Relaxed surfaces of In5AsP4 (I-4)

Miller indices refer to the conventional cell with roughly a = 9.4 Å, c = 5.9 Å. A slab's termination, or an adsorbate's site, needn't be the most stable one. Unless it was free, the lattice is the bulk crystal's, which may come from another functional.

A (120) slab (5 As, 25 In and 20 P atoms), relaxed in r2SCAN+rVV10:
50
Lattice="5.9248 0 0 0 20.9417 0 0 0 22.7966" pbc="T T F"
As 3.05 14.655 6.896
P 3.04 2.131 6.984
P 3.009 6.28 6.984
P 3.026 10.457 7.017
P 3.035 18.834 7
In 1.838 0.015 7.606
In 1.756 12.53 7.646
In 1.745 16.778 7.64
In 1.775 4.193 7.65
In 1.795 8.37 7.665
In 4.273 2.143 9.235
In 4.343 6.29 9.178
In 4.308 10.47 9.24
In 4.323 14.651 9.234
In 4.273 18.799 9.248
As 5.791 0.001 9.293
P 5.795 4.194 9.304
P 5.794 8.389 9.293
P 5.794 12.555 9.318
P 5.792 16.744 9.323
P 2.872 2.099 11.406
In 1.332 4.156 11.405
As 2.89 6.283 11.398
In 1.332 8.409 11.392
P 2.872 10.466 11.391
In 1.404 12.57 11.373
P 2.876 14.674 11.377
In 1.366 16.753 11.398
P 2.876 18.832 11.42
In 1.404 20.937 11.424
P 5.794 0.01 13.478
P 5.794 4.176 13.503
P 5.795 8.371 13.493
As 5.791 12.564 13.504
In 4.273 14.708 13.549
P 5.792 16.763 13.474
In 4.308 2.095 13.557
In 4.343 6.275 13.619
In 4.273 10.422 13.562
In 4.323 18.855 13.562
In 1.795 4.195 15.132
In 1.775 8.372 15.146
In 1.756 0.035 15.15
In 1.838 12.55 15.191
In 1.745 16.729 15.156
P 3.026 2.108 15.779
P 3.009 6.285 15.812
P 3.04 10.434 15.812
P 3.035 14.672 15.797
As 3.05 18.852 15.9

A (312) slab (5 As, 25 In and 20 P atoms), relaxed in r2SCAN+rVV10 with the first 10 atoms held:
50
Lattice="7.2548 0 0 2.416 17.1004 0 0 0 22.8157" pbc="T T F"
As 0 0 11.407
In 7.247 2.621 11.414
P 4.825 3.425 11.397
P 2.408 6.828 11.41
In 2.398 9.379 11.359
P 7.263 10.272 11.402
In 7.253 12.825 11.407
P 4.845 13.676 11.417
In 4.887 16.224 11.396
In 4.81 5.976 11.457
As 4.681 13.573 6.92
P 4.693 3.298 7.018
P 2.283 6.749 6.998
P 7.15 10.171 7.015
P 9.541 17.037 6.988
In 4.488 5.727 7.618
In 6.921 2.344 7.677
In 2.109 9.169 7.658
In 6.976 12.591 7.651
In 4.502 16.061 7.651
In 1.291 5.984 9.238
In 6.075 9.487 9.244
In 8.475 16.252 9.186
P 3.659 0.018 9.314
In 3.65 2.575 9.251
P 1.24 3.433 9.324
As 6.075 6.863 9.324
P 3.648 10.29 9.313
In 3.654 12.854 9.269
P 8.49 13.698 9.335
P 3.659 0.022 13.484
In 3.663 2.582 13.543
P 1.249 3.445 13.483
P 6.076 6.851 13.506
As 3.65 10.281 13.493
P 8.475 13.703 13.493
In 1.235 6.001 13.571
In 6.122 9.409 13.558
In 3.648 12.904 13.576
In 8.473 16.256 13.627
In 6.976 2.324 15.149
In 6.924 12.587 15.142
In 4.525 16.027 15.141
In 4.508 5.794 15.175
In 2.055 9.159 15.202
P 2.266 6.734 15.806
P 7.096 10.169 15.809
P 4.721 13.612 15.795
P 9.573 17.009 15.821
As 4.685 3.302 15.894
